Relaxed point defects in Hg2Ra9Se9 (I4/mmm)

Each is one defect in a periodic cell, named by the atoms that it adds and removes. Nearby atoms may have rearranged, and its site needn't be the most stable one. Unless it was free, the lattice is the bulk crystal's, which may come from another functional.

One Se vacancy (Hg10Ra45Se44), relaxed in r2SCAN+rVV10:
99
Lattice="-4.795 -9.59 0 -9.59 4.795 0 21.5775 7.1925 -32.9787" pbc="T T T"
Ra 7.192 2.397 -32.96
Ra 11.988 2.397 -32.972
Ra 16.783 2.398 -32.972
Ra 11.987 7.192 -32.972
Ra 16.782 7.193 -32.972
Ra 9.589 0.001 -29.567
Ra 14.386 -0.001 -29.567
Se 7.192 2.397 -29.566
Se 11.988 2.397 -29.586
Se 16.783 2.398 -29.586
Ra 9.589 4.794 -29.567
Ra 14.385 4.795 -29.578
Se 11.987 7.192 -29.586
Se 16.782 7.193 -29.586
Ra 9.591 9.591 -29.567
Ra 11.987 -2.396 -26.174
Se 4.797 0.003 -26.184
Se 9.587 0.002 -26.184
Ra 11.988 2.396 -26.174
Se 4.798 4.793 -26.184
Se 9.588 4.792 -26.184
Se 14.385 4.795 -26.198
Ra 7.194 7.193 -26.174
Ra 11.986 7.192 -26.174
Ra 7.192 2.397 -26.141
Se 7.193 -2.4 -22.79
Ra 4.802 0.005 -22.764
Ra 9.585 0.007 -22.764
Se 2.395 2.397 -22.79
Se 11.99 2.398 -22.79
Ra 4.8 4.788 -22.764
Ra 9.583 4.79 -22.764
Ra 14.385 4.795 -22.786
Se 7.192 7.195 -22.79
Se 7.192 2.397 -22.707
Ra 2.39 -2.409 -19.432
Ra 7.2 -2.386 -19.432
Se 0 0 -19.429
Se 4.796 -0.01 -19.413
Se 9.6 0.001 -19.413
Ra 2.409 2.39 -19.432
Se 4.785 4.794 -19.413
Se 9.589 4.805 -19.413
Ra 2.386 7.2 -19.432
Ra 7.192 2.397 -19.253
Hg 0.018 -2.384 -16.571
Hg 4.795 -2.397 -16.611
Hg -2.384 -0.018 -16.571
Hg 2.384 0.018 -16.571
Hg -0.018 2.384 -16.571
Hg 2.397 4.795 -16.611
Hg 7.202 -0.128 -16.406
Hg 4.667 2.388 -16.406
Hg 9.718 2.407 -16.406
Hg 7.183 4.923 -16.406
Ra 4.909 -4.676 -13.666
Ra 4.681 -0.119 -13.666
Ra 0.119 4.681 -13.666
Ra 4.676 4.909 -13.666
Ra 0 0 -13.631
Se 2.374 -2.45 -13.45
Se -2.45 -2.374 -13.45
Se 2.45 2.374 -13.45
Se -2.374 2.45 -13.45
Se 0.023 -4.82 -10.261
Se -4.82 -0.023 -10.261
Se 4.82 0.023 -10.261
Se -0.023 4.82 -10.261
Ra -2.395 -2.393 -10.176
Ra 2.393 -2.395 -10.176
Se 0 0 -10.207
Ra -2.393 2.395 -10.176
Ra 2.395 2.393 -10.176
Ra -7.192 -2.397 -10.118
Ra -4.789 -4.803 -6.802
Ra -0.006 -4.787 -6.802
Se -7.192 -2.397 -6.829
Se -2.401 -2.399 -6.778
Se 2.399 -2.401 -6.778
Ra -4.787 0.006 -6.802
Ra 0 0 -6.792
Se -2.399 2.401 -6.778
Se 2.401 2.399 -6.778
Ra -4.803 4.789 -6.802
Ra -2.398 -7.193 -3.383
Se -9.588 -4.792 -3.413
Se -4.798 -4.793 -3.413
Ra -7.192 -2.397 -3.397
Ra -2.397 -2.397 -3.383
Se -9.587 -0.002 -3.413
Se -4.797 -0.003 -3.413
Se 0 0 -3.397
Ra -7.193 2.398 -3.383
Ra -2.397 2.397 -3.383
Se -7.192 -7.193 0.001
Se -11.988 -2.397 0.001
Se -7.192 -2.397 -0.015
Se -2.397 -2.398 0.001
Se -7.192 2.398 0.001
